Relaxed surfaces of MoGaGe (Fdd2)

Miller indices refer to the conventional cell with roughly a = 4.9 Å, b = 8.9 Å, c = 8.4 Å. A slab's termination, or an adsorbate's site, needn't be the most stable one. Unless it was free, the lattice is the bulk crystal's, which may come from another functional.

A (111) slab (6 Ga, 6 Ge and 6 Mo atoms), relaxed in RPBE with the first 9 atoms held:
18
Lattice="4.9454 0 0 1.2346 4.9372 0 0 0 25.847" pbc="T T F"
Ge 1.105 3.106 6.284
Ge 2.689 0.656 6.927
Mo 3.635 3.061 7.355
Mo 4.953 0.129 8.35
Ga 1.266 2.379 8.705
Ga 3.725 4.464 9.592
Ge 3.697 1.848 9.898
Ge 1.224 3.853 10.862
Mo 1.245 1.225 11.194
Mo 3.721 3.214 12.155
Ga 3.705 0.605 12.511
Ga 1.234 2.558 13.478
Ge 2.427 4.872 13.744
Ge 3.704 2.036 14.737
Mo 4.86 4.33 15.005
Mo 1.291 1.242 15.941
Ga 2.258 3.649 16.513
Ga 3.836 1.244 17.235

A (111) slab with H added as an adsorbate (12 Ga, 12 Ge, 1 H and 12 Mo atoms), relaxed in RPBE with the first 18 atoms held:
37
Lattice="-3.7108 4.9372 0 -6.18 -4.9372 0 0 0 25.847" pbc="T T F"
Ge -5.075 -1.831 6.284
Ge -3.84 3.106 6.284
Ge -7.202 0.656 6.927
Ge -2.257 0.656 6.927
Mo -7.49 -1.876 7.355
Mo -2.545 -1.876 7.355
Mo -6.172 -4.808 8.35
Mo -4.937 0.129 8.35
Ga -4.914 -2.558 8.705
Ga -3.679 2.379 8.705
Ga -7.4 -0.473 9.592
Ga -2.455 -0.473 9.592
Ge -7.429 -3.089 9.898
Ge -6.194 1.848 9.898
Ge -4.956 -1.084 10.862
Ge -3.721 3.853 10.862
Mo -4.935 -3.712 11.194
Mo -3.701 1.225 11.194
Mo -7.418 -1.72 12.147
Mo -2.458 -1.719 12.146
Ga -6.188 0.605 12.501
Ga -1.229 0.608 12.516
Ga -4.938 -2.392 13.469
Ga -3.708 2.576 13.474
Ge -3.765 -0.061 13.738
Ge -8.672 -0.063 13.785
Ge -7.422 -2.883 14.749
Ge -6.159 2.039 14.731
Mo -6.202 -0.621 14.979
Mo -1.347 -0.584 14.989
Mo -4.924 -3.683 15.997
Mo -3.644 1.247 15.974
Ga -3.886 -1.301 16.49
Ga -2.763 3.656 16.516
Ga -6.267 1.014 17.164
Ga -1.122 1.245 17.243
H -4.624 1.657 17.53

A (111) slab with H added as an adsorbate (12 Ga, 12 Ge, 1 H and 12 Mo atoms), relaxed in RPBE with the first 18 atoms held:
37
Lattice="-3.7108 4.9372 0 -6.18 -4.9372 0 0 0 25.847" pbc="T T F"
Ge -5.075 -1.831 6.284
Ge -3.84 3.106 6.284
Ge -7.202 0.656 6.927
Ge -2.257 0.656 6.927
Mo -7.49 -1.876 7.355
Mo -2.545 -1.876 7.355
Mo -6.172 -4.808 8.35
Mo -4.937 0.129 8.35
Ga -4.914 -2.558 8.705
Ga -3.679 2.379 8.705
Ga -7.4 -0.473 9.592
Ga -2.455 -0.473 9.592
Ge -7.429 -3.089 9.898
Ge -6.194 1.848 9.898
Ge -4.956 -1.084 10.862
Ge -3.721 3.853 10.862
Mo -4.935 -3.712 11.194
Mo -3.701 1.225 11.194
Mo -2.462 -1.721 12.147
Mo -7.418 -1.719 12.153
Ga -6.187 0.6 12.497
Ga -1.227 0.602 12.513
Ga -4.939 -2.359 13.439
Ga -3.713 2.588 13.474
Ge -3.754 -0.044 13.714
Ge -8.669 -0.045 13.792
Ge -7.409 -2.879 14.715
Ge -6.178 2.03 14.713
Mo -6.185 -0.612 14.978
Mo -1.362 -0.585 15.021
Mo -3.651 1.225 15.935
Mo -4.92 -3.715 16.058
Ga -3.914 -1.306 16.49
Ga -2.77 3.628 16.491
Ga -6.065 1.292 17.211
Ga -1.173 1.286 17.213
H -8.52 0.267 17.564

A (111) slab with H added as an adsorbate (12 Ga, 12 Ge, 1 H and 12 Mo atoms), relaxed in RPBE with the first 18 atoms held:
37
Lattice="-3.7108 4.9372 0 -6.18 -4.9372 0 0 0 25.847" pbc="T T F"
Ga -6.054 1.288 6.125
Ga -1.109 1.288 6.125
Ga -8.844 -1.248 6.843
Ga -3.899 -1.248 6.843
Mo -4.883 -3.648 7.407
Mo -3.648 1.289 7.407
Mo -6.243 -0.584 8.343
Mo -1.298 -0.584 8.343
Ge -7.406 -2.877 8.628
Ge -6.171 2.06 8.628
Ge -8.663 -0.007 9.592
Ge -3.718 -0.007 9.592
Ga -4.924 -2.329 9.898
Ga -3.689 2.608 9.898
Ga -6.162 0.604 10.862
Ga -1.216 0.604 10.862
Mo -7.408 -1.708 11.189
Mo -2.463 -1.708 11.189
Mo -3.683 1.235 12.135
Mo -4.932 -3.713 12.15
Ge -4.96 -1.076 12.515
Ge -3.703 3.853 12.499
Ge -7.39 -3.034 13.465
Ge -6.156 1.879 13.455
Ga -2.42 -0.428 13.781
Ga -7.399 -0.41 13.853
Ga -4.868 -2.557 14.694
Ga -3.663 2.424 14.71
Mo -4.866 0.148 14.942
Mo -6.202 -4.77 15.019
Mo -7.41 -1.834 16.031
Mo -2.546 -1.817 16.026
Ge -2.331 0.737 16.424
Ge -6.95 0.649 16.564
H -6.049 -4.61 16.776
Ge -5.014 -1.744 17.093
Ge -3.773 3.38 17.11

A (111) slab with N added as an adsorbate (12 Ga, 12 Ge, 12 Mo and 1 N atoms), relaxed in RPBE with the first 18 atoms held:
37
Lattice="-3.7108 4.9372 0 -6.18 -4.9372 0 0 0 25.847" pbc="T T F"
Ge -5.075 -1.831 6.284
Ge -3.84 3.106 6.284
Ge -7.202 0.656 6.927
Ge -2.257 0.656 6.927
Mo -7.49 -1.876 7.355
Mo -2.545 -1.876 7.355
Mo -6.172 -4.808 8.35
Mo -4.937 0.129 8.35
Ga -4.914 -2.558 8.705
Ga -3.679 2.379 8.705
Ga -7.4 -0.473 9.592
Ga -2.455 -0.473 9.592
Ge -7.429 -3.089 9.898
Ge -6.194 1.848 9.898
Ge -4.956 -1.084 10.862
Ge -3.721 3.853 10.862
Mo -4.935 -3.712 11.194
Mo -3.701 1.225 11.194
Mo -7.412 -1.713 12.145
Mo -2.445 -1.717 12.131
Ga -6.182 0.622 12.519
Ga -1.248 0.628 12.55
Ga -4.962 -2.425 13.471
Ga -3.731 2.542 13.491
Ge -3.779 -0.084 13.712
Ge -8.687 -0.103 13.779
Ge -6.241 2.05 14.801
Ge -7.401 -2.904 14.892
Mo -6.194 -0.624 14.944
Mo -1.345 -0.598 15.025
Mo -3.7 1.169 15.931
Mo -4.905 -3.752 16.002
Ga -2.702 3.581 16.582
Ga -4.136 -1.398 16.732
N -2.498 -0.219 16.807
Ga -6.123 1.045 17.243
Ga -0.975 0.934 17.489

A (111) slab with N added as an adsorbate (12 Ga, 12 Ge, 12 Mo and 1 N atoms), relaxed in RPBE with the first 18 atoms held:
37
Lattice="-3.7108 4.9372 0 -6.18 -4.9372 0 0 0 25.847" pbc="T T F"
Ge -5.075 -1.831 6.284
Ge -3.84 3.106 6.284
Ge -7.202 0.656 6.927
Ge -2.257 0.656 6.927
Mo -7.49 -1.876 7.355
Mo -2.545 -1.876 7.355
Mo -6.172 -4.808 8.35
Mo -4.937 0.129 8.35
Ga -4.914 -2.558 8.705
Ga -3.679 2.379 8.705
Ga -7.4 -0.473 9.592
Ga -2.455 -0.473 9.592
Ge -7.429 -3.089 9.898
Ge -6.194 1.848 9.898
Ge -4.956 -1.084 10.862
Ge -3.721 3.853 10.862
Mo -4.935 -3.712 11.194
Mo -3.701 1.225 11.194
Mo -2.489 -1.695 12.142
Mo -7.425 -1.724 12.181
Ga -6.165 0.6 12.479
Ga -1.233 0.603 12.507
Ga -4.97 -2.386 13.45
Ga -3.734 2.567 13.446
Ge -3.769 -0.052 13.792
Ge -8.66 -0.09 13.856
Ge -6.332 2.03 14.642
Ge -7.428 -2.914 14.783
Mo -6.185 -0.621 14.955
Mo -1.252 -0.733 15.173
Mo -4.865 -3.582 16.004
Mo -3.658 1.391 16.033
Ga -3.94 -1.166 16.568
N -4.341 3.135 16.612
Ga -8.489 -1.123 16.801
Ga -6.176 1.112 17.203
Ga -1.046 1.362 17.322

A (111) slab (12 Ga, 12 Ge and 12 Mo atoms), relaxed in RPBE with the first 18 atoms held:
36
Lattice="-3.7108 4.9372 0 -6.18 -4.9372 0 0 0 25.847" pbc="T T F"
Ge -5.075 -1.831 6.284
Ge -3.84 3.106 6.284
Ge -7.202 0.656 6.927
Ge -2.257 0.656 6.927
Mo -7.49 -1.876 7.355
Mo -2.545 -1.876 7.355
Mo -6.172 -4.808 8.35
Mo -4.937 0.129 8.35
Ga -4.914 -2.558 8.705
Ga -3.679 2.379 8.705
Ga -7.4 -0.473 9.592
Ga -2.455 -0.473 9.592
Ge -7.429 -3.089 9.898
Ge -6.194 1.848 9.898
Ge -4.956 -1.084 10.862
Ge -3.721 3.853 10.862
Mo -4.935 -3.712 11.194
Mo -3.701 1.225 11.194
Mo -7.403 -1.722 12.154
Mo -2.458 -1.722 12.154
Ga -6.185 0.604 12.511
Ga -1.239 0.604 12.51
Ga -4.944 -2.379 13.478
Ga -3.71 2.558 13.478
Ge -8.7 -0.065 13.742
Ge -3.754 -0.065 13.74
Ge -7.42 -2.9 14.734
Ge -6.185 2.037 14.735
Mo -6.267 -0.604 15.005
Mo -1.321 -0.604 15.005
Mo -4.889 -3.698 15.941
Mo -3.653 1.238 15.94
Ga -8.864 -1.292 16.512
Ga -3.921 -1.292 16.512
Ga -6.051 1.25 17.234
Ga -1.106 1.252 17.234
